Relaxed surfaces of Rh5In3 (Cmmm)

Miller indices refer to the conventional cell with roughly a = 7.0 Å, b = 8.6 Å, c = 4.3 Å. A slab's termination, or an adsorbate's site, needn't be the most stable one. Unless it was free, the lattice is the bulk crystal's, which may come from another functional.

A (001) slab (6 In and 10 Rh atoms), relaxed in RPBE with the first 8 atoms held:
16
Lattice="5.6005 0 0 -1.1935 5.4718 0 0 0 20.8776" pbc="T T F"
Rh 0 0 9.349
Rh 2.8 0 9.349
Rh -0.597 2.736 9.349
In 2.203 2.736 9.349
In 4.055 1.245 11.528
Rh 1.18 1.466 11.528
Rh 3.227 4.006 11.528
In 0.352 4.227 11.528
In 3.977 1.308 7.048
In 0.43 4.164 7.048
Rh 1.135 1.41 7.312
Rh 3.272 4.062 7.312
Rh 0 0 13.512
Rh 2.8 0 13.584
Rh -0.597 2.736 13.584
In 2.203 2.736 13.967

A (001) slab (6 In and 10 Rh atoms), relaxed in RPBE with the first 8 atoms held:
16
Lattice="5.6005 0 0 -1.1935 5.4718 0 0 0 20.8776" pbc="T T F"
In 3.977 1.308 5.798
In 0.43 4.164 5.798
Rh 1.135 1.41 6.062
Rh 3.272 4.062 6.062
Rh 0 0 8.099
Rh 2.8 0 8.099
Rh -0.597 2.736 8.099
In 2.203 2.736 8.099
In 4.065 1.237 10.219
In 0.342 4.235 10.219
Rh 1.233 1.531 10.383
Rh 3.174 3.94 10.383
Rh 0 0 12.225
Rh 2.8 0 12.32
Rh -0.597 2.736 12.32
In 2.203 2.736 12.792

A (001) slab with CO added as an adsorbate (1 C, 6 In, 1 O and 10 Rh atoms), relaxed in RPBE with the first 8 atoms held:
18
Lattice="5.6005 0 0 -1.1935 5.4718 0 0 0 20.8776" pbc="T T F"
In 3.977 1.308 5.798
In 0.43 4.164 5.798
Rh 1.135 1.41 6.062
Rh 3.272 4.062 6.062
Rh 0 0 8.099
Rh 2.8 0 8.099
Rh -0.597 2.736 8.099
In 2.203 2.736 8.099
In 4.064 1.238 10.242
In 0.302 4.267 10.179
Rh 1.23 1.546 10.383
Rh 3.158 3.941 10.383
Rh 5.504 0.078 12.377
Rh -0.346 2.879 12.414
Rh 1.52 5.197 12.414
In 2.468 2.523 12.773
C -0.046 4.548 13.664
O -0.034 4.538 14.866

A (001) slab with CO added as an adsorbate (1 C, 6 In, 1 O and 10 Rh atoms), relaxed in RPBE with the first 8 atoms held:
18
Lattice="5.6005 0 0 -1.1935 5.4718 0 0 0 20.8776" pbc="T T F"
In 3.977 1.308 5.798
In 0.43 4.164 5.798
Rh 1.135 1.41 6.062
Rh 3.272 4.062 6.062
Rh 0 0 8.099
Rh 2.8 0 8.099
Rh -0.597 2.736 8.099
In 2.203 2.736 8.099
In 4.067 1.227 10.188
Rh 3.199 3.976 10.284
In 0.368 4.274 10.276
Rh 1.216 1.547 10.393
Rh 4.934 2.637 12.287
Rh -1.142 5.392 12.407
Rh 2.856 0.238 12.49
In 2.223 2.992 12.725
C 1.316 0.094 13.871
O 1.387 0.094 15.054

A (001) slab with CO added as an adsorbate (1 C, 6 In, 1 O and 10 Rh atoms), relaxed in RPBE with the first 8 atoms held:
18
Lattice="5.6005 0 0 -1.1935 5.4718 0 0 0 20.8776" pbc="T T F"
In 3.977 1.308 5.798
In 0.43 4.164 5.798
Rh 1.135 1.41 6.062
Rh 3.272 4.062 6.062
Rh 0 0 8.099
Rh 2.8 0 8.099
Rh -0.597 2.736 8.099
In 2.203 2.736 8.099
In 4.039 1.248 10.236
In 0.358 4.212 10.236
Rh 1.178 1.463 10.29
Rh 3.211 3.987 10.338
Rh 4.946 2.77 12.315
Rh 1.652 5.423 12.315
Rh 0.129 0.16 12.522
In 2.126 2.64 12.704
C 4.214 5.233 14.272
O 4.061 5.042 15.413
